Relaxed structures: Fm-3m LaSe(100) on I-42d MgGeAs2(110)

8 cells of LaSe(100) on 3 of MgGeAs2(110), with [01-1] along [1-10]; the film is strained by −2.3% and −3.5% in the plane and +0.8% along its normal. The learned potential PET-MAD placed the film on the substrate, for up to three pairs of terminations. DFT then relaxed up to 6 Å on each side of the interface, with the rest of the substrate held and the rest of the film rigid, and the same atoms of each slab alone.

The interface (66 As, 33 Ge, 32 La, 33 Mg and 32 Se atoms), relaxed in r2SCAN+rVV10:
196
Lattice="5.0837 6.695 0 -15.7672 6.695 0 0 0 48" pbc="T T F"
As -13.299 7.33 7.045
As -6.349 7.33 7.045
As 0.602 7.33 7.045
As -8.681 4.189 7.416
As -1.731 4.189 7.416
As -10.548 10.884 7.416
Mg -4.134 3.087 7.82
Mg -12.951 9.782 7.82
Mg -6.001 9.782 7.82
Ge -15.278 6.536 7.911
Ge -8.328 6.536 7.911
Ge -1.378 6.536 7.911
As -1.062 0.876 9.423
Mg -12.343 6.704 9.442
Mg -5.393 6.704 9.442
Mg 1.557 6.704 9.442
As -9.879 7.571 9.423
As -2.928 7.571 9.423
Ge -0.911 3.312 9.538
Ge -9.728 10.007 9.538
Ge -2.778 10.007 9.538
As -5.563 4.115 9.706
As 1.388 4.115 9.706
As -7.429 10.809 9.706
As -9.019 4.086 11.557
As -2.069 4.086 11.557
As -10.886 10.781 11.557
Ge -4.387 3.351 11.684
Mg -8.826 6.686 11.674
Mg -1.876 6.686 11.674
Mg 5.074 6.686 11.674
As -13.316 7.608 11.742
As -6.366 7.608 11.742
As 0.585 7.608 11.742
Ge -13.204 10.046 11.684
Ge -6.253 10.046 11.684
As -5.448 4.267 13.668
As 1.503 4.267 13.668
As -7.314 10.962 13.668
Mg -7.884 3.348 13.772
Mg -0.933 3.348 13.772
Ge -12.292 6.695 13.772
Ge -5.342 6.695 13.772
Ge 1.609 6.695 13.772
Mg -9.75 10.043 13.772
As -1.165 0.754 13.876
As -9.982 7.449 13.876
As -3.032 7.449 13.876
As -13.457 7.449 15.77
As -6.507 7.449 15.77
As 0.444 7.449 15.77
Ge 0 0 15.873
Mg -4.408 3.347 15.873
Mg 2.542 3.348 15.873
Ge -8.817 6.695 15.873
Ge -1.867 6.695 15.873
Mg -6.275 10.043 15.873
As -8.923 4.267 15.977
As -1.973 4.267 15.977
As -10.79 10.962 15.977
As -1.039 0.92 17.871
As -9.856 7.614 17.871
As -2.906 7.614 17.871
Ge -7.884 3.348 17.975
Ge -0.933 3.348 17.975
Mg -12.292 6.695 17.975
Mg -5.342 6.695 17.975
Mg 1.609 6.695 17.975
Ge -9.75 10.043 17.975
As -5.573 4.102 18.079
As 1.377 4.102 18.079
As -7.44 10.797 18.079
As -9.049 4.102 19.973
As -2.098 4.102 19.973
As -10.915 10.797 19.973
Mg 0 0 20.077
Ge -4.408 3.347 20.077
Ge 2.542 3.348 20.077
Mg -8.817 6.695 20.077
Mg -1.867 6.695 20.077
Ge -6.275 10.043 20.077
As -13.331 7.614 20.18
As -6.381 7.614 20.18
As 0.569 7.615 20.18
As -5.448 4.267 22.074
As 1.503 4.267 22.074
As -7.314 10.962 22.074
Mg -7.884 3.348 22.178
Mg -0.933 3.348 22.178
Ge -12.292 6.695 22.178
Ge -5.342 6.695 22.178
Ge 1.609 6.695 22.178
Mg -9.75 10.043 22.178
As -1.165 0.754 22.282
As -9.982 7.449 22.282
As -3.032 7.449 22.282
As -6.522 7.474 24.112
Mg -4.308 3.3 24.234
Ge -8.795 6.689 24.211
As -13.494 7.506 24.172
Mg -6.194 10.01 24.16
As -8.912 4.287 24.341
Ge -1.841 6.676 24.282
Ge 5.052 6.706 24.317
As 0.504 7.384 24.26
Mg 2.434 3.44 24.431
As -10.822 10.955 24.419
As -1.853 4.229 24.496
As -9.818 7.585 26.192
As -2.962 7.675 26.21
Ge -7.811 3.413 26.297
As -5.551 4.227 26.297
Mg -12.236 6.633 26.263
Mg -5.419 6.815 26.347
Ge -9.564 10.006 26.293
As -7.27 10.727 26.346
As -1.032 0.893 26.41
Ge -0.848 3.364 26.599
Mg 1.533 6.767 26.671
As 1.516 4.079 26.856
Mg -8.454 6.463 28.046
Mg -10.133 13.034 28.079
Mg -1.694 6.667 28.206
Ge -4.751 3.761 28.543
As -8.956 3.904 28.453
As -2.24 4.142 28.522
Ge -6.322 10.022 28.481
As -10.509 10.417 28.502
As -12.844 7.172 28.693
As -6.245 7.572 28.691
Ge -12.902 9.669 28.743
As 0.404 7.992 28.76
La -10.736 5.417 30.806
La -8.032 8.824 30.929
La -2.162 9.652 30.875
La -4.904 6.256 31.088
La -11.453 11.184 31.284
Se -1.066 0.788 31.447
La -13.858 8.01 31.351
La -1.526 3.751 31.453
La 1.022 7.152 31.503
Se -7.823 5.835 31.641
Se -1.99 6.731 31.615
Se -10.892 8.283 31.733
Se -5.096 9.243 31.704
Se -8.5 11.699 31.708
Se -4.437 3.385 31.841
Se 1.356 4.245 31.752
Se -10.657 5.434 34.511
Se -4.823 6.281 34.464
Se -13.95 7.941 34.526
Se -8.094 8.778 34.476
Se -2.263 9.626 34.491
Se -11.414 11.291 34.479
Se -1.504 3.768 34.567
Se 1.035 7.116 34.598
La -1.11 0.831 34.679
La 1.428 4.179 34.746
La -7.744 5.85 34.684
La -1.907 6.706 34.708
La -11.012 8.356 34.722
La -5.181 9.214 34.698
La -8.48 11.698 34.715
La -4.439 3.357 34.776
Se -1.118 0.836 37.67
Se -4.425 3.346 37.67
La -1.5 3.765 37.725
Se 1.423 4.183 37.67
La -10.655 5.439 37.725
Se -7.731 5.857 37.67
La -4.807 6.276 37.725
Se -1.883 6.694 37.67
La 1.041 7.113 37.725
La -13.961 7.95 37.725
Se -11.037 8.367 37.67
La -8.113 8.787 37.725
Se -5.189 9.204 37.67
La -2.265 9.623 37.725
La -11.419 11.297 37.725
Se -8.496 11.715 37.67
La -1.121 0.842 40.587
La -4.428 3.352 40.587
La 1.421 4.189 40.587
La -7.734 5.863 40.587
La -1.886 6.7 40.587
La -11.04 8.373 40.587
La -5.192 9.21 40.587
La -8.498 11.721 40.587
Se -1.503 3.771 40.928
Se -10.657 5.444 40.928
Se -4.809 6.281 40.928
Se 1.039 7.118 40.928
Se -13.964 7.955 40.928
Se -8.115 8.792 40.928
Se -2.267 9.629 40.928
Se -11.422 11.302 40.928

The strained slab of Fm-3m LaSe(100) alone (32 La and 32 Se atoms), relaxed in r2SCAN+rVV10:
64
Lattice="5.0837 6.695 0 -15.7672 6.695 0 0 0 23.04" pbc="T T F"
Se -1.092 0.834 6.751
Se -4.399 3.345 6.752
Se 1.45 4.181 6.751
Se -7.705 5.855 6.751
Se -1.857 6.692 6.751
Se -11.011 8.366 6.752
Se -5.163 9.203 6.751
Se -8.469 11.713 6.752
La -1.474 3.763 7.114
La -10.629 5.436 7.114
La -4.78 6.274 7.114
La 1.068 7.11 7.114
La -13.935 7.947 7.114
La -8.087 8.784 7.114
La -2.239 9.621 7.114
La -11.393 11.295 7.114
La -1.091 0.831 9.922
La -4.397 3.341 9.923
La 1.451 4.178 9.921
La -7.704 5.852 9.922
La -1.855 6.689 9.922
La -11.01 8.363 9.923
La -5.162 9.2 9.921
La -8.468 11.71 9.923
Se -1.473 3.76 10.056
Se -10.628 5.434 10.056
Se -4.779 6.271 10.056
Se 1.069 7.108 10.056
Se -13.934 7.944 10.056
Se -8.086 8.781 10.056
Se -2.238 9.618 10.056
Se -11.392 11.292 10.056
Se -1.09 0.828 13.011
Se -4.396 3.339 13.011
Se 1.452 4.176 13.011
Se -7.702 5.849 13.011
Se -1.854 6.686 13.011
Se -11.009 8.36 13.011
Se -5.161 9.197 13.011
Se -8.467 11.707 13.011
La -1.472 3.758 13.067
La -10.626 5.432 13.067
La -4.778 6.268 13.067
La 1.07 7.105 13.067
La -13.933 7.942 13.067
La -8.084 8.779 13.067
La -2.236 9.616 13.067
La -11.391 11.29 13.067
La -1.093 0.834 15.929
La -4.399 3.345 15.929
La 1.449 4.182 15.929
La -7.705 5.855 15.929
La -1.857 6.692 15.929
La -11.012 8.366 15.929
La -5.164 9.203 15.929
La -8.47 11.713 15.929
Se -1.474 3.763 16.269
Se -10.629 5.437 16.269
Se -4.78 6.274 16.269
Se 1.068 7.111 16.269
Se -13.935 7.947 16.269
Se -8.087 8.784 16.269
Se -2.239 9.621 16.269
Se -11.393 11.295 16.269
